Relaxed structures: F-43m ZnSe(100) on P4/nmm BiOCl(001)

2 cells of ZnSe(100) on 2 of BiOCl(001), with [001] along [110]; the film is strained by −2.5% and −2.5% in the plane and +2.9% along its normal. The learned potential PET-MAD placed the film on the substrate, for up to three pairs of terminations. DFT then relaxed up to 6 Å on each side of the interface, with the rest of the substrate held and the rest of the film rigid, and the same atoms of each slab alone.

The interface (12 Bi, 12 Cl, 12 O, 14 Se and 14 Zn atoms), relaxed in r2SCAN+rVV10:
64
Lattice="3.8929 3.8929 0 -3.8929 3.8929 0 0 0 53.76" pbc="T T F"
Cl -1.947 3.897 6.833
Cl 1.946 3.897 6.833
Bi -0.005 1.946 8.209
Bi -0.005 5.839 8.209
O -0.001 0.004 9.463
O -1.948 1.949 9.461
O 1.945 1.949 9.461
O -0.001 3.897 9.463
Bi -1.948 3.898 10.711
Bi 1.944 3.897 10.711
Cl 0 1.946 12.051
Cl 0 5.839 12.051
Cl -1.946 3.893 14.226
Cl 1.946 3.893 14.226
Bi 0 1.946 15.556
Bi 0 5.839 15.556
O 0 0 16.814
O -1.946 1.947 16.814
O 1.946 1.946 16.814
O 0 3.893 16.814
Bi -1.946 3.893 18.072
Bi 1.946 3.893 18.072
Cl 0 1.946 19.403
Cl 0 5.839 19.403
Cl -1.946 3.893 21.578
Cl 1.946 3.893 21.578
Bi 0 1.942 22.913
Bi 0 5.843 22.914
O 0 0 24.165
O -1.946 1.946 24.165
O 1.946 1.945 24.165
O 0 3.892 24.163
Bi -1.942 3.892 25.417
Bi 1.941 3.892 25.417
Cl 0 2.022 26.74
Cl 0 5.761 26.741
Zn 0.002 3.889 28.858
Se -2.222 3.89 29.246
Se 2.226 3.89 29.246
Zn -1.944 5.836 30.724
Zn 1.949 5.836 30.724
Se 0.002 1.96 32.187
Se 0.002 5.819 32.187
Zn 0.002 3.889 33.647
Zn 0.002 7.782 33.625
Se -1.944 3.889 35.085
Se 1.949 3.889 35.085
Zn -1.944 5.836 36.536
Zn 1.949 5.836 36.536
Se 0.002 1.943 37.988
Se 0.002 5.836 37.988
Zn 0.002 3.889 39.44
Zn 0.002 7.782 39.44
Se -1.944 3.889 40.891
Se 1.949 3.889 40.891
Zn -1.944 5.836 42.343
Zn 1.949 5.836 42.343
Se -0.01 1.943 43.794
Se 0.014 5.834 43.791
Zn 0.004 3.891 45.261
Zn 0.003 7.781 45.258
Se 1.951 3.615 46.761
Se -1.945 4.173 46.76
Zn 1.937 5.84 46.906

The strained slab of F-43m ZnSe(100) alone (14 Se and 14 Zn atoms), relaxed in r2SCAN+rVV10:
28
Lattice="3.8929 3.8929 0 -3.8929 3.8929 0 0 0 32" pbc="T T F"
Zn -0.002 3.891 7.085
Se -2.227 3.888 7.233
Se 2.224 3.886 7.231
Zn -1.945 5.834 8.734
Zn 1.951 5.834 8.733
Se 0.003 1.958 10.202
Se 0.003 5.816 10.199
Zn -3.885 3.886 11.635
Zn 0.008 3.889 11.658
Se -1.94 3.887 13.093
Se 1.953 3.887 13.093
Zn -1.94 1.941 14.545
Zn -1.94 5.834 14.545
Se 0.007 1.941 15.996
Se 0.007 5.834 15.996
Zn -3.886 3.887 17.448
Zn 0.007 3.887 17.448
Se -1.94 3.887 18.9
Se 1.953 3.887 18.9
Zn -1.94 1.941 20.351
Zn -1.94 5.834 20.351
Se -0.006 1.941 21.802
Se 0.019 5.832 21.799
Zn -3.885 3.886 23.266
Zn 0.008 3.889 23.269
Se 1.956 3.613 24.769
Se -1.94 4.171 24.768
Zn 1.941 5.839 24.915

The interface (12 Bi, 12 Cl, 12 O, 14 Se and 14 Zn atoms), relaxed in r2SCAN+rVV10:
64
Lattice="3.8929 3.8929 0 -3.8929 3.8929 0 0 0 57.6" pbc="T T F"
Cl -1.947 3.897 7.264
Cl 1.946 3.897 7.264
Bi -0.005 1.946 8.64
Bi -0.005 5.839 8.64
O -0.001 0.004 9.894
O -1.948 1.949 9.893
O 1.945 1.949 9.893
O -0.001 3.897 9.894
Bi -1.948 3.898 11.143
Bi 1.944 3.897 11.143
Cl 0 1.946 12.482
Cl 0 5.839 12.482
Cl -1.946 3.893 14.657
Cl 1.946 3.893 14.657
Bi 0 1.946 15.988
Bi 0 5.839 15.988
O 0 0 17.246
O -1.946 1.947 17.246
O 1.946 1.946 17.246
O 0 3.893 17.246
Bi -1.946 3.893 18.504
Bi 1.946 3.893 18.504
Cl 0 1.946 19.834
Cl 0 5.839 19.834
Cl -1.946 3.893 22.009
Cl 1.946 3.893 22.009
Bi -0.001 1.947 23.336
Bi -0.001 5.84 23.335
O 0 0 24.587
O -1.947 1.948 24.587
O 1.946 1.946 24.587
O -0.002 3.894 24.587
Bi -1.947 3.894 25.826
Bi 1.945 3.894 25.845
Cl -0.001 1.946 27.19
Cl -0.001 5.84 27.188
Se 1.929 3.891 29.607
Zn 1.97 2.405 31.336
Zn 1.97 5.378 31.336
Se 0.02 1.944 32.717
Se 0.021 5.841 32.717
Zn -3.853 3.892 34.178
Zn -0.006 3.893 34.174
Se -1.928 3.892 35.636
Se 1.962 3.892 35.614
Zn -1.929 1.946 37.073
Zn -1.929 5.839 37.073
Se 0.018 1.946 38.524
Se 0.018 5.839 38.524
Zn -3.875 3.892 39.976
Zn 0.018 3.892 39.976
Se -1.929 3.892 41.428
Se 1.964 3.892 41.428
Zn -1.929 1.946 42.879
Zn -1.929 5.839 42.879
Se 0.018 1.946 44.331
Se 0.018 5.839 44.331
Zn -3.872 3.873 45.779
Zn 0.019 3.911 45.776
Se -1.925 3.894 47.246
Se 1.964 3.896 47.243
Zn -1.46 1.949 48.62
Zn 1.497 1.952 48.615
Se 0.022 1.938 50.361

The strained slab of F-43m ZnSe(100) alone (14 Se and 14 Zn atoms), relaxed in r2SCAN+rVV10:
28
Lattice="3.8929 3.8929 0 -3.8929 3.8929 0 0 0 34.56" pbc="T T F"
Se 1.954 3.891 6.873
Zn 1.962 2.431 8.634
Zn 1.963 5.353 8.633
Se 0.015 1.946 10.013
Se 0.016 5.84 10.012
Zn -3.85 3.893 11.476
Zn -0.009 3.893 11.475
Se -1.929 3.892 12.937
Se 1.964 3.892 12.912
Zn -1.925 1.946 14.373
Zn -1.925 5.839 14.373
Se 0.021 1.946 15.825
Se 0.021 5.839 15.825
Zn -3.872 3.892 17.276
Zn 0.021 3.892 17.276
Se -1.925 3.892 18.728
Se 1.968 3.892 18.728
Zn -1.925 1.946 20.179
Zn -1.925 5.839 20.179
Se 0.021 1.946 21.631
Se 0.021 5.839 21.631
Zn -3.869 3.873 23.079
Zn 0.022 3.911 23.076
Se -1.921 3.894 24.546
Se 1.967 3.896 24.544
Zn -1.457 1.949 25.92
Zn 1.5 1.952 25.916
Se 0.025 1.938 27.661
